Relaxed structures: R-3m Bi3Se4(0001) on C2 BaTi2O5(001)

8 cells of Bi3Se4(0001) on 4 of BaTi2O5(001), with [1-210] along [110]; the film is strained by +3.8% and −1.7% in the plane and −1.4% along its normal. The learned potential PET-MAD placed the film on the substrate, for up to three pairs of terminations. DFT then relaxed up to 6 Å on each side of the interface, with the rest of the substrate held and the rest of the film rigid, and the same atoms of each slab alone.

The interface (24 Ba, 24 Bi, 120 O, 32 Se and 48 Ti atoms), relaxed in r2SCAN+rVV10:
248
Lattice="-1.9586 8.4463 0 -15.6688 0 0 0 0 44.8" pbc="T T F"
Ba -13.718 4.48 7.242
Ba -5.884 4.48 7.242
O -15.58 6.235 7.727
O -11.812 6.224 7.731
O -7.746 6.235 7.727
O -3.977 6.224 7.731
O -17.593 8.392 7.969
O -13.677 8.394 7.973
O -9.759 8.392 7.969
O -5.842 8.394 7.973
O -13.68 1.645 8.237
O -5.846 1.645 8.237
Ti -15.63 7.973 8.239
Ti -7.796 7.973 8.239
Ti -11.698 7.948 8.257
Ti -3.863 7.948 8.257
O -9.757 1.587 8.441
O -1.922 1.587 8.441
Ti -15.662 1.766 8.798
Ti -11.699 1.77 8.791
Ti -7.827 1.766 8.798
Ti -3.865 1.77 8.791
O -15.571 3.667 8.924
O -11.765 3.66 8.897
O -7.736 3.667 8.924
O -3.931 3.66 8.897
Ti -15.831 5.44 9.614
Ti -11.801 5.431 9.635
Ti -7.997 5.44 9.614
Ti -3.966 5.431 9.635
O -13.624 5.432 9.676
O -9.753 5.418 9.749
O -5.789 5.432 9.676
O -1.919 5.418 9.749
O -15.672 7.473 9.923
O -11.69 7.458 9.943
O -7.838 7.473 9.923
O -3.856 7.458 9.943
O -15.611 1.427 10.467
O -11.767 1.431 10.463
O -7.777 1.427 10.467
O -3.932 1.431 10.463
Ba -13.709 3.046 11.434
Ba -9.789 3.003 11.437
Ba -5.874 3.046 11.434
Ba -1.955 3.003 11.437
O -11.71 5.238 11.594
O -3.875 5.238 11.594
O -15.621 5.251 11.586
O -7.786 5.251 11.586
Ba -13.71 7.477 11.737
Ba -5.876 7.477 11.737
Ba -9.782 7.493 11.787
Ba -1.948 7.493 11.787
O -13.688 0.64 12.693
O -9.771 0.64 12.693
O -5.854 0.64 12.693
O -1.936 0.64 12.693
O -15.638 3.068 13.263
O -11.721 3.068 13.263
O -7.804 3.068 13.263
O -3.887 3.068 13.263
Ti -15.757 5.041 13.499
Ti -11.839 5.041 13.499
Ti -7.922 5.041 13.499
Ti -4.005 5.041 13.499
O -13.651 5.101 13.503
O -9.734 5.101 13.503
O -5.816 5.101 13.503
O -1.899 5.101 13.503
O -15.618 6.842 14.221
O -11.701 6.842 14.221
O -7.784 6.842 14.221
O -3.866 6.842 14.221
Ti -13.678 0.266 14.381
Ti -9.761 0.266 14.381
Ti -5.844 0.266 14.381
Ti -1.927 0.266 14.381
O -15.634 0.484 14.675
O -11.717 0.484 14.675
O -7.8 0.484 14.675
O -3.883 0.484 14.675
Ti -15.622 2.552 14.99
Ti -11.705 2.552 14.99
Ti -7.788 2.552 14.99
Ti -3.871 2.552 14.99
O -13.672 2.14 15.229
O -9.755 2.14 15.229
O -5.838 2.14 15.229
O -1.92 2.14 15.229
O -15.641 4.328 15.501
O -11.723 4.328 15.501
O -7.806 4.328 15.501
O -3.889 4.328 15.501
Ba -13.7 6.32 16.156
Ba -9.783 6.32 16.156
Ba -5.865 6.32 16.156
Ba -1.948 6.32 16.156
O -15.641 8.312 16.81
O -11.723 8.312 16.81
O -7.806 8.312 16.81
O -3.889 8.312 16.81
O -15.63 2.054 17.082
O -11.713 2.054 17.082
O -7.796 2.054 17.082
O -3.879 2.054 17.082
Ti -13.664 1.642 17.322
Ti -9.747 1.642 17.322
Ti -5.829 1.642 17.322
Ti -1.912 1.642 17.322
O -13.676 3.71 17.637
O -9.758 3.71 17.637
O -5.841 3.71 17.637
O -1.924 3.71 17.637
Ti -15.637 3.928 17.93
Ti -11.72 3.928 17.93
Ti -7.803 3.928 17.93
Ti -3.886 3.928 17.93
O -15.618 5.798 18.09
O -11.701 5.798 18.09
O -7.784 5.798 18.09
O -3.866 5.798 18.09
O -13.651 7.539 18.808
O -9.734 7.539 18.808
O -5.816 7.539 18.808
O -1.899 7.539 18.808
Ti -15.757 7.599 18.812
Ti -11.839 7.599 18.812
Ti -7.922 7.599 18.812
Ti -4.005 7.599 18.812
O -13.68 1.126 19.049
O -9.762 1.126 19.049
O -5.845 1.126 19.049
O -1.928 1.126 19.049
O -15.651 3.549 19.607
O -11.72 3.556 19.612
O -7.814 3.55 19.609
O -3.896 3.556 19.613
Ba -13.705 5.141 20.511
Ba -5.879 5.142 20.535
Ba -9.778 5.173 20.57
Ba -1.957 5.167 20.565
O -15.627 7.379 20.714
O -11.697 7.395 20.72
O -7.793 7.383 20.728
O -3.874 7.396 20.73
Ba -15.67 1.156 20.89
Ba -11.743 1.2 20.876
Ba -7.836 1.156 20.894
Ba -3.919 1.192 20.877
O -13.712 2.766 21.869
O -9.737 2.802 21.876
O -5.891 2.762 21.897
O -1.922 2.78 21.858
O -15.604 5.155 22.373
O -11.756 5.183 22.361
O -7.77 5.165 22.423
O -3.929 5.186 22.381
O -13.678 7.231 22.551
O -9.703 7.211 22.639
O -5.842 7.237 22.587
O -1.86 7.212 22.626
Ti -15.7 7.18 22.67
Ti -11.912 7.212 22.683
Ti -7.877 7.19 22.703
Ti -4.074 7.208 22.7
O -13.709 0.533 23.408
O -9.695 0.549 23.358
O -5.906 0.533 23.445
O -1.849 0.539 23.377
Ti -13.655 2.413 23.537
Ti -9.786 2.444 23.543
Ti -1.957 2.432 23.528
Ti -5.83 2.413 23.567
O -11.718 2.627 23.91
O -3.882 2.62 23.919
Ti -11.727 4.696 24.047
O -15.636 2.556 24.064
O -7.814 2.572 24.113
Ti -15.616 4.666 24.065
Ti -7.788 4.685 24.118
Ti -3.884 4.693 24.068
O -1.921 4.245 24.352
O -13.672 4.251 24.379
O -9.779 4.26 24.382
O -5.831 4.252 24.406
O -11.697 6.445 24.545
O -15.717 6.389 24.578
O -7.905 6.41 24.628
O -3.811 6.43 24.581
Ba -1.923 8.206 25.043
Ba -9.836 8.189 25.072
Se -10.133 1.652 27.62
Se -2.847 3.793 27.627
Se -7.025 4.813 27.634
Se -5.945 0.685 27.75
Se -14.343 2.669 27.661
Se -11.073 5.934 27.682
Se -15.309 7.008 27.7
Se -3.804 8.047 27.835
Bi -7.739 2.39 29.038
Bi -11.922 3.382 28.98
Bi -16.076 4.483 28.974
Bi -4.597 5.492 29.006
Bi -12.846 7.65 29.022
Bi -3.556 1.387 29.11
Bi -8.708 6.539 29.073
Bi -15.043 0.239 29.181
Se -12.623 1.102 30.966
Se -1.156 2.159 30.988
Se -5.345 3.189 30.982
Se -9.501 4.231 30.972
Se -13.649 5.26 30.957
Se -2.159 6.282 30.994
Se -6.288 7.399 31.005
Se -10.473 8.444 30.992
Bi -6.093 0.708 32.574
Bi -10.255 1.764 32.574
Bi -14.417 2.82 32.574
Bi -2.91 3.875 32.574
Bi -7.072 4.931 32.574
Bi -11.234 5.987 32.574
Bi -15.396 7.043 32.574
Bi -3.89 8.098 32.574
Se -15.184 0.399 34.182
Se -3.678 1.455 34.182
Se -7.84 2.511 34.182
Se -12.002 3.566 34.182
Se -16.164 4.622 34.182
Se -4.657 5.678 34.182
Se -8.819 6.734 34.182
Se -12.981 7.79 34.182
Bi -8.609 0.11 36.141
Bi -12.771 1.166 36.141
Bi -1.264 2.222 36.141
Bi -5.426 3.277 36.141
Bi -9.588 4.333 36.141
Bi -13.75 5.389 36.141
Bi -2.243 6.445 36.141
Bi -6.405 7.501 36.141
Se -6.181 0.832 37.504
Se -10.343 1.888 37.504
Se -14.505 2.944 37.504
Se -2.998 3.999 37.504
Se -7.16 5.055 37.504
Se -11.322 6.111 37.504
Se -15.484 7.167 37.504
Se -3.977 8.223 37.504

The strained slab of R-3m Bi3Se4(0001) alone (24 Bi and 32 Se atoms), relaxed in r2SCAN+rVV10:
56
Lattice="-1.9586 8.4463 0 -15.6688 0 0 0 0 23.04" pbc="T T F"
Se -5.986 0.637 6.627
Se -10.149 1.693 6.625
Se -14.311 2.748 6.626
Se -2.803 3.804 6.627
Se -6.966 4.859 6.627
Se -11.129 5.916 6.626
Se -15.29 6.971 6.626
Se -3.783 8.026 6.627
Bi -15.071 0.267 7.979
Bi -3.564 1.321 7.981
Bi -7.726 2.379 7.98
Bi -11.889 3.434 7.979
Bi -16.05 4.49 7.98
Bi -4.543 5.544 7.98
Bi -8.706 6.601 7.979
Bi -12.868 7.659 7.979
Se -8.496 0.012 9.922
Se -12.658 1.068 9.922
Se -1.151 2.124 9.922
Se -5.314 3.179 9.922
Se -9.475 4.235 9.921
Se -13.637 5.292 9.921
Se -2.13 6.348 9.921
Se -6.292 7.403 9.921
Bi -6.076 0.73 11.516
Bi -10.238 1.786 11.516
Bi -14.4 2.842 11.516
Bi -2.894 3.898 11.516
Bi -7.056 4.953 11.516
Bi -11.218 6.009 11.516
Bi -15.38 7.065 11.516
Bi -3.873 8.121 11.516
Se -15.168 0.421 13.124
Se -3.661 1.477 13.124
Se -7.823 2.533 13.124
Se -11.985 3.589 13.124
Se -16.147 4.644 13.124
Se -4.64 5.7 13.124
Se -8.802 6.756 13.124
Se -12.964 7.812 13.124
Bi -8.592 0.132 15.083
Bi -12.754 1.188 15.083
Bi -1.247 2.244 15.083
Bi -5.409 3.3 15.083
Bi -9.571 4.355 15.083
Bi -13.733 5.411 15.083
Bi -2.227 6.467 15.083
Bi -6.389 7.523 15.083
Se -6.164 0.854 16.447
Se -10.326 1.91 16.447
Se -14.488 2.966 16.447
Se -2.981 4.022 16.447
Se -7.143 5.078 16.447
Se -11.305 6.133 16.447
Se -15.467 7.189 16.447
Se -3.96 8.245 16.447
